Relaxed structures from a DFT study of the gas-phase insertion CoCl2 + SiH2 → Co(SiH2Cl)Cl

They can include metastable forms and fragments. Learned potentials proposed many of the starting structures.

A free molecule (2 Cl, 1 Co, 2 H and 1 Si atoms, quartet), relaxed in ωB97X-D3(BJ):
6
pbc="F F F"
Co 0.281 0.027 1.341
Cl 0.536 -0.18 3.461
Si -0.42 -0.325 -0.853
H -1.608 0.281 -1.507
H 0.255 -1.172 -1.87
Cl 0.956 1.369 -0.572

A free molecule (2 Cl, 1 Co, 2 H and 1 Si atoms, doublet), relaxed in ωB97X-D3(BJ):
6
pbc="F F F"
Co 0.619 -1.071 0.662
Cl -0.437 -1.986 2.226
Si -0.316 0.579 -0.374
H -1.252 0.448 -1.515
H -0.273 1.993 0.068
Cl 1.658 0.038 -1.067
